Relaxed surfaces of ZnSiN2 (Pmc21)

Miller indices refer to the conventional cell with roughly a = 3.0 Å, b = 5.5 Å, c = 5.0 Å. A slab's termination, or an adsorbate's site, needn't be the most stable one. Unless it was free, the lattice is the bulk crystal's, which may come from another functional.

A (010) slab (8 N, 4 Si and 4 Zn atoms), relaxed in RPBE:
16
Lattice="3.0177 0 0 0 5.1186 0 0 0 23.2139" pbc="T T F"
N 1.509 0.474 7.082
Zn 1.509 2.422 7.213
Si 0 0.031 7.893
N 0 3.379 8.117
N 0 0.822 9.514
Si 0 2.571 9.712
N 1.509 3.066 10.548
Zn 1.509 0.033 10.648
Zn 1.509 2.592 12.566
N 1.509 0.507 12.666
Si 0 0.012 13.502
N 0 3.381 13.7
N 0 0.819 15.097
Si 0 2.59 15.321
Zn 1.509 4.981 16.001
N 1.509 3.033 16.132

A (010) slab with CO added as an adsorbate (1 C, 16 N, 1 O, 8 Si and 8 Zn atoms), relaxed in RPBE with the first 20 atoms held:
34
Lattice="3.0177 5.1186 0 -3.0177 5.1186 0 0 0 23.2139" pbc="T T F"
N -1.509 5.592 5.832
N 1.509 5.592 5.832
Zn -1.509 7.54 5.963
Zn 1.509 7.54 5.963
Si 0 0.031 6.643
Si 0 5.149 6.643
N 0 3.379 6.867
N 0 8.497 6.867
N 0 0.822 8.264
N 0 5.941 8.264
Si 0 2.571 8.462
Si 0 7.69 8.462
N -1.509 3.066 9.298
N 1.509 3.066 9.298
Zn -1.509 5.152 9.398
Zn 1.509 5.152 9.398
Zn -1.509 2.592 11.316
Zn 1.509 2.592 11.316
N -1.509 5.625 11.416
N 1.509 5.625 11.416
Si -0.006 0.016 12.257
Si 0.006 5.134 12.256
N -0.003 3.384 12.449
N 0.003 8.503 12.448
N -0.011 0.821 13.845
N 0.011 5.94 13.845
Si 0.014 2.594 14.058
Si -0.013 7.713 14.058
Zn -1.509 4.987 14.715
N -1.509 3.036 14.88
N 1.509 3.048 14.877
Zn 1.509 5.048 14.91
C 1.505 6.09 16.82
O 1.5 6.539 17.869

A (010) slab with CO added as an adsorbate (1 C, 16 N, 1 O, 8 Si and 8 Zn atoms), relaxed in RPBE with the first 20 atoms held:
34
Lattice="3.0177 5.1186 0 -3.0177 5.1186 0 0 0 23.2139" pbc="T T F"
N -1.509 5.592 5.832
N 1.509 5.592 5.832
Zn -1.509 7.54 5.963
Zn 1.509 7.54 5.963
Si 0 0.031 6.643
Si 0 5.149 6.643
N 0 3.379 6.867
N 0 8.497 6.867
N 0 0.822 8.264
N 0 5.941 8.264
Si 0 2.571 8.462
Si 0 7.69 8.462
N -1.509 3.066 9.298
N 1.509 3.066 9.298
Zn -1.509 5.152 9.398
Zn 1.509 5.152 9.398
Zn -1.509 2.592 11.316
Zn 1.509 2.592 11.316
N -1.509 5.625 11.416
N 1.509 5.625 11.416
Si -0.011 0.028 12.268
Si 0.011 5.147 12.268
N 0.01 3.395 12.45
N -0.01 8.514 12.45
N -0.001 0.841 13.834
N 0.001 5.959 13.834
Si -0.009 2.594 14.027
Si 0.01 7.712 14.027
Zn -1.509 5.026 14.797
N 1.509 2.936 14.922
N -1.509 3.022 14.867
Zn 1.508 5.587 15.205
C 1.513 3.832 16.141
O 1.526 3.362 17.247
